Relaxed crystal structures

Gd6IrO12 (R-3), relaxed in r2SCAN:
{"group": "R-3", "cell": {"a": 9.893, "c": 9.455}, "sites": [["Gd", "18f", 0.0447, 0.2558, 0.6452], ["Ir", "3a", 0, 0, 0], ["O", "18f", 0.0345, 0.2247, 0.4019], ["O", "18f", 0.0418, 0.1839, 0.8904]]}
